Relaxed structures from a DFT study of a vacancy of N in AlN (P63mc)

They can include metastable forms, forms that only their symmetry keeps from distorting, and reference structures, such as a clean host or a free molecule. Many lattices were held, and may come from another functional. Learned potentials proposed many of the starting structures, and made any amorphous part.

A supercell with the defect (80 Al and 79 N atoms, charge +1), relaxed in r2SCAN:
159
Lattice="-12.4285 0 0 6.2142 -5.3817 9.9579 -1.5536 13.4542 0" pbc="T T T"
Al -12.429 1.803 0.005
Al -9.316 1.798 0.003
Al -6.214 1.795 0.002
Al -3.112 1.799 0.002
Al -10.875 4.487 0.002
Al -7.768 4.485 0.005
Al -4.661 4.485 0.003
Al -1.553 4.487 0.001
Al -12.427 7.169 0.002
Al -9.32 7.175 0.004
Al -6.216 7.174 0.004
Al -3.108 7.169 0.002
Al -1.553 9.819 0.011
Al -10.868 9.862 0.005
Al -7.768 9.864 0.002
Al -4.667 9.862 0.005
Al -12.386 12.582 0.011
Al -9.315 12.56 0.002
Al -6.22 12.56 0.002
Al -3.149 12.582 0.011
N -10.882 -0.901 1.887
N -7.77 -0.898 1.898
N -4.657 -0.898 1.897
N -1.546 -0.902 1.887
N -9.324 1.79 1.899
N -6.214 1.792 1.901
N -3.104 1.79 1.898
N 0 1.794 1.898
N -10.876 4.485 1.902
N -7.768 4.484 1.907
N -4.659 4.484 1.902
N -1.553 4.486 1.899
N -9.321 7.176 1.906
N -6.214 7.175 1.907
N -3.106 7.18 1.899
N -0.001 7.18 1.899
N -10.875 9.867 1.9
N -7.768 9.867 1.901
N -4.66 9.867 1.9
N -1.553 9.876 1.887
Al -10.878 0.904 2.494
Al -7.767 0.897 2.491
Al -4.66 0.897 2.491
Al -1.551 0.903 2.494
Al -9.323 3.587 2.49
Al -6.212 3.586 2.49
Al -3.105 3.587 2.49
Al -0.001 3.59 2.491
Al -10.876 6.279 2.49
Al -7.768 6.277 2.493
Al -4.659 6.278 2.49
Al -1.553 6.278 2.491
Al -9.319 8.97 2.491
Al -6.216 8.969 2.491
Al -3.113 8.969 2.494
Al 0.007 8.969 2.493
Al -10.87 11.657 2.493
Al -7.767 11.661 2.49
Al -4.665 11.656 2.493
Al -1.554 11.661 2.498
N -9.324 -1.791 4.388
N -6.214 -1.792 4.389
N -3.104 -1.792 4.388
N 0 -1.793 4.388
N -7.768 0.897 4.39
N -4.659 0.897 4.389
N -1.553 0.893 4.387
N 1.552 0.894 4.388
N -9.323 3.586 4.393
N -6.213 3.587 4.393
N -3.106 3.586 4.389
N -0.001 3.586 4.39
N -7.768 6.279 4.406
N -4.659 6.28 4.393
N -1.553 6.279 4.39
N 1.552 6.28 4.393
N -9.323 8.972 4.393
N -6.213 8.972 4.393
N -3.104 8.973 4.389
N -0.003 8.973 4.389
Al -7.768 -0.895 4.979
Al -4.66 -0.895 4.98
Al -1.553 -0.896 4.986
Al 1.553 -0.896 4.985
Al -9.322 1.79 4.979
Al -6.213 1.791 4.978
Al -3.106 1.793 4.98
Al -0.001 1.793 4.981
Al -7.768 4.476 4.966
Al -4.657 4.482 4.976
Al -1.554 4.484 4.979
Al 1.55 4.483 4.977
Al -9.329 7.18 4.966
Al -6.207 7.18 4.966
Al -3.104 7.177 4.978
Al -0.003 7.177 4.979
Al -7.768 9.871 4.977
Al -4.658 9.87 4.98
Al -1.554 9.868 4.985
Al 1.551 9.87 4.98
N -6.214 -3.587 6.878
N -3.107 -3.588 6.88
N 0 -3.587 6.882
N 3.107 -3.588 6.88
N -7.768 -0.897 6.879
N -4.66 -0.897 6.879
N -1.553 -0.898 6.882
N 1.553 -0.898 6.882
N -6.214 1.794 6.88
N -3.106 1.792 6.879
N 0 1.792 6.88
N 3.107 1.794 6.88
N -7.768 4.483 6.89
N -4.659 4.484 6.878
N -1.553 4.485 6.879
N 1.552 4.484 6.878
N -9.323 7.176 6.89
N -6.213 7.176 6.89
N -3.108 7.177 6.88
N 0.001 7.177 6.88
Al -7.768 6.279 7.364
Al -6.214 -1.789 7.467
Al -3.107 -1.792 7.47
Al 0 -1.793 7.474
Al 3.107 -1.792 7.469
Al -7.768 0.896 7.467
Al -4.658 0.896 7.468
Al -1.553 0.896 7.472
Al 1.552 0.896 7.47
Al -6.204 3.583 7.462
Al -3.104 3.585 7.467
Al -0.003 3.585 7.468
Al 3.097 3.583 7.462
Al -4.652 6.273 7.462
Al -1.554 6.277 7.465
Al 1.544 6.272 7.462
Al -6.215 8.981 7.462
Al -3.106 8.971 7.469
Al -0.001 8.971 7.469
Al 3.108 8.981 7.462
N -4.669 -4.49 9.364
N -1.556 -4.486 9.369
N 1.556 -4.486 9.369
N 4.669 -4.49 9.363
N -6.214 -1.793 9.368
N -3.109 -1.795 9.371
N 0 -1.794 9.373
N 3.109 -1.794 9.369
N -4.661 0.901 9.37
N -1.554 0.897 9.373
N 1.554 0.9 9.371
N 4.661 0.901 9.368
N -6.215 3.599 9.364
N -3.108 3.588 9.369
N 0.001 3.587 9.37
N 3.108 3.599 9.364
N -4.669 6.274 9.364
N -1.554 6.276 9.367
N 1.562 6.274 9.364
